Relaxed crystal structures

ZrSeF2 (I4/mmm), relaxed in r2SCAN+rVV10:
{"group": "I4/mmm", "cell": {"a": 3.507, "c": 21.938}, "sites": [["Zr", "4e", 0, 0, 0.1171], ["Se", "4e", 0, 0, 0.3175], ["F", "8g", 0, 0.5, 0.0653]]}

ZrSeF2 (P4/nmm), relaxed in r2SCAN+rVV10:
{"group": "P4/nmm", "origin": 2, "cell": {"a": 4.861, "c": 5.36}, "sites": [["Zr", "2c", 0.25, 0.25, 0.2788], ["Se", "2a", 0.75, 0.25, 0], ["F", "4e", 0, 0, 0.5]]}

ZrSeF2 (Pnma), relaxed in r2SCAN+rVV10:
{"group": "Pnma", "cell": {"a": 6.879, "b": 3.739, "c": 11.05}, "sites": [["Zr", "4c", 0.082, 0.25, 0.1486], ["Se", "4c", 0.7676, 0.25, 0.0128], ["F", "4c", 0.0889, 0.75, 0.235], ["F", "4c", 0.3688, 0.25, 0.2144]]}

ZrF4 (Cmcm), no spin, relaxed in r2SCAN+rVV10:
{"group": "Cmcm", "cell": {"a": 4.171, "b": 9.541, "c": 6.692}, "sites": [["Zr", "4c", 0, 0.0642, 0.25], ["F", "4c", 0, 0.2631, 0.25], ["F", "4c", 0, 0.5565, 0.25], ["F", "8f", 0, 0.1134, 0.5582]]}

ZrSeF2 (P2/m), relaxed in r2SCAN+rVV10:
{"group": "P2/m", "cell": {"a": 6.715, "b": 7.317, "c": 11.43, "beta": 101.09}, "sites": [["Zr", "1a", 0, 0, 0], ["Zr", "1b", 0, 0.5, 0], ["Zr", "4o", 0.9242, 0.2531, 0.2855], ["Zr", "2l", 0.5, 0.2501, 0.5], ["Se", "4o", 0.2062, 0.2493, 0.1464], ["Se", "2m", 0.7153, 0, 0.1326], ["Se", "2n", 0.7119, 0.5, 0.1303], ["F", "2m", -0.0012, 0, 0.3686], ["F", "2n", 0.9038, 0.5, 0.3762], ["F", "4o", 0.2023, 0.3004, 0.4091], ["F", "4o", 0.6783, 0.1984, 0.3725], ["F", "2m", 0.3815, 0, 0.4141], ["F", "2n", 0.5216, 0.5, 0.4028]]}

ZrSeF2 (P-1), relaxed in r2SCAN+rVV10:
{"group": "P-1", "cell": {"a": 6.132, "b": 7.633, "c": 18.107, "alpha": 96.05, "beta": 99.78, "gamma": 90}, "sites": [["Zr", "2i", 0.0682, 0.148, 0.0932], ["Zr", "2i", 0.0635, 0.6485, 0.0926], ["Zr", "2i", 0.1496, 0.4489, 0.2814], ["Zr", "2i", 0.1496, 0.9418, 0.2815], ["Zr", "2i", 0.7493, 0.4624, 0.4345], ["Zr", "2i", 0.7493, 0.0049, 0.4345], ["Se", "2i", 0.8447, 0.4142, 0.1583], ["Se", "2i", 0.8444, 0.915, 0.1583], ["Se", "2i", 0.3778, 0.178, 0.2123], ["Se", "2i", 0.3782, 0.6778, 0.2107], ["Se", "2i", 0.2724, 0.3821, 0.0268], ["Se", "2i", 0.2711, 0.8811, 0.0263], ["F", "2i", 0.099, 0.2062, 0.3248], ["F", "2i", 0.1479, 0.7088, 0.335], ["F", "2i", 0.8609, 0.4879, 0.3329], ["F", "2i", 0.8609, 0.9286, 0.3329], ["F", "2i", 0.4468, 0.4667, 0.3607], ["F", "2i", 0.4467, 0.9637, 0.3607], ["F", "2i", 0.0925, 0.4262, 0.4542], ["F", "2i", 0.0925, 0.0508, 0.4541], ["F", "2i", 0.7096, 0.218, 0.3721], ["F", "2i", 0.7781, 0.2507, 0.5028], ["F", "2i", 0.7316, 0.7325, 0.4298], ["F", "1f", 0.5, 0, 0.5], ["F", "1h", 0.5, 0.5, 0.5]]}

ZrSeF2 (P-1), relaxed in r2SCAN+rVV10:
{"group": "P-1", "cell": {"a": 6.052, "b": 7.646, "c": 29.874, "alpha": 93.67, "beta": 96.66, "gamma": 90}, "sites": [["Zr", "2i", 0.0311, 0.1392, 0.0553], ["Zr", "2i", 0.0312, 0.6385, 0.0553], ["Zr", "2i", 0.1131, 0.4166, 0.1667], ["Zr", "2i", 0.1096, 0.9166, 0.1663], ["Zr", "2i", 0.1578, 0.6981, 0.2793], ["Zr", "2i", 0.1578, 0.1916, 0.2793], ["Zr", "2i", 0.7324, 0.698, 0.3718], ["Zr", "2i", 0.7324, 0.238, 0.3718], ["Zr", "2i", 0.21, 0.7571, 0.4511], ["Zr", "2i", 0.21, 0.2185, 0.4511], ["Se", "2i", 0.2681, 0.3796, 0.0184], ["Se", "2i", 0.2679, 0.8796, 0.0184], ["Se", "2i", 0.8017, 0.3984, 0.0933], ["Se", "2i", 0.8009, 0.8983, 0.0932], ["Se", "2i", 0.3386, 0.1568, 0.1285], ["Se", "2i", 0.3386, 0.6575, 0.1285], ["Se", "2i", 0.8739, 0.1765, 0.2048], ["Se", "2i", 0.8739, 0.676, 0.2048], ["Se", "2i", 0.4039, 0.4347, 0.2388], ["Se", "2i", 0.4049, 0.9345, 0.2381], ["F", "2i", 0.0929, 0.4511, 0.3042], ["F", "2i", 0.1444, 0.9528, 0.3112], ["F", "2i", 0.8594, 0.7305, 0.3107], ["F", "2i", 0.8594, 0.1749, 0.3107], ["F", "2i", 0.4324, 0.7034, 0.3292], ["F", "2i", 0.4324, 0.2112, 0.3292], ["F", "2i", 0.0814, 0.6581, 0.3842], ["F", "2i", 0.0814, 0.284, 0.3842], ["F", "2i", 0.7004, 0.4588, 0.3353], ["F", "2i", 0.7711, 0.4785, 0.4137], ["F", "2i", 0.6911, 0.9661, 0.3644], ["F", "2i", 0.4808, 0.7157, 0.4144], ["F", "2i", 0.4808, 0.2415, 0.4144], ["F", "2i", 0.8767, 0.8211, 0.4328], ["F", "2i", 0.8767, 0.1453, 0.4328], ["F", "2i", 0.2079, 0.9975, 0.4898], ["F", "2i", 0.2369, 0.9781, 0.4125], ["F", "2i", 0.2524, 0.4887, 0.4549], ["F", "2i", 0, 0.6854, 0.5], ["F", "2i", 0.5, 0.7535, 0.5]]}

ZrSeF2 (I-4m2), relaxed in r2SCAN+rVV10:
{"group": "I-4m2", "cell": {"a": 7.273, "c": 12.396}, "sites": [["Zr", "8i", 0.2338, 0, 0.1333], ["Se", "8i", 0.2485, 0, 0.3538], ["F", "8g", 0.1732, 0.1732, 0], ["F", "8i", 0.1652, 0, 0.8251]]}

ZrSeF2 (P-1), relaxed in r2SCAN+rVV10:
{"group": "P-1", "cell": {"a": 5.914, "b": 7.741, "c": 29.813, "alpha": 85.62, "beta": 95.79, "gamma": 90.13}, "sites": [["Zr", "2i", 0.0268, 0.1092, 0.0552], ["Zr", "2i", 0.0274, 0.6085, 0.0555], ["Zr", "2i", 0.1048, 0.324, 0.167], ["Zr", "2i", 0.1049, 0.8289, 0.1668], ["Zr", "2i", 0.1661, 0.0454, 0.2797], ["Zr", "2i", 0.109, 0.5482, 0.2785], ["Zr", "2i", 0.7506, 0.0208, 0.3778], ["Zr", "2i", 0.626, 0.5215, 0.3782], ["Zr", "2i", 0.1532, 0.253, 0.4498], ["Zr", "2i", 0.2954, 0.7531, 0.4506], ["Se", "2i", 0.2701, 0.3701, 0.0186], ["Se", "2i", 0.2702, 0.8698, 0.0187], ["Se", "2i", 0.7935, 0.3468, 0.0933], ["Se", "2i", 0.7939, 0.8477, 0.0934], ["Se", "2i", 0.3358, 0.0879, 0.1285], ["Se", "2i", 0.3335, 0.5877, 0.129], ["Se", "2i", 0.866, 0.0641, 0.2065], ["Se", "2i", 0.8499, 0.5662, 0.2032], ["Se", "2i", 0.3984, 0.3088, 0.2382], ["Se", "2i", 0.3984, 0.8016, 0.2386], ["F", "2i", 0.0571, 0.2901, 0.2994], ["F", "2i", 0.1059, 0.7859, 0.3069], ["F", "2i", 0.4266, 0.0417, 0.3324], ["F", "2i", 0.8589, 0.5408, 0.3254], ["F", "2i", 0.8712, 0.0226, 0.3167], ["F", "2i", 0.4015, 0.5036, 0.3234], ["F", "2i", 0.6571, 0.7749, 0.3567], ["F", "2i", 0.6884, 0.2732, 0.358], ["F", "2i", 0.0898, 0.1456, 0.3875], ["F", "2i", 0.2961, 0.6506, 0.3892], ["F", "2i", 0.4911, 0.9409, 0.4178], ["F", "2i", 0.9346, 0.4437, 0.4148], ["F", "2i", 0.4147, 0.338, 0.4106], ["F", "2i", -0.0101, 0.8372, 0.4102], ["F", "2i", 0.818, 0.131, 0.4393], ["F", "2i", 0.6248, 0.6256, 0.4398], ["F", "2i", 0.2586, 0.4993, 0.4717], ["F", "2i", 0.2099, -0.0004, 0.4714], ["F", "2i", 0.4775, 0.2255, 0.4937], ["F", "2i", 0.0152, 0.725, 0.4941]]}

ZrSeF2 (P-1), relaxed in r2SCAN+rVV10:
{"group": "P-1", "cell": {"a": 7.174, "b": 7.174, "c": 18.157, "alpha": 85, "beta": 78.55, "gamma": 64.04}, "sites": [["Zr", "2i", 0.0163, 0.1326, 0.2186], ["Zr", "2i", 0.1236, 0.1303, 0.9341], ["Zr", "2i", 0.1818, 0.886, 0.4069], ["Zr", "2i", 0.3217, 0.619, 0.5923], ["Zr", "2i", 0.3369, 0.4093, 0.0659], ["Zr", "2i", 0.4766, 0.3745, 0.7812], ["Se", "2i", 0.0166, 0.2556, 0.4734], ["Se", "2i", 0.1342, 0.4897, 0.7104], ["Se", "2i", 0.1633, 0.9954, 0.6582], ["Se", "2i", 0.334, 0.5076, 0.3418], ["Se", "2i", 0.3674, 0.0114, 0.2879], ["Se", "2i", 0.4795, 0.2456, 0.5273], ["F", "2i", 0.0623, 0.6263, 0.1282], ["F", "2i", 0.0931, 0.9958, 0.047], ["F", "2i", 0.1301, 0.6291, 0.9981], ["F", "2i", 0.1433, 0.9986, 0.832], ["F", "2i", 0.2094, 0.6287, 0.8382], ["F", "2i", 0.2134, 0.2322, 0.1392], ["F", "2i", 0.2466, 0.8359, 0.1788], ["F", "2i", 0.2735, 0.2265, 0], ["F", "2i", 0.3372, 0.2171, 0.8608], ["F", "2i", 0.3882, 0.8538, 0.9311], ["F", "2i", 0.4176, 0.4407, 0.1679], ["F", "2i", 0.4722, 0.6168, 0.0469]]}
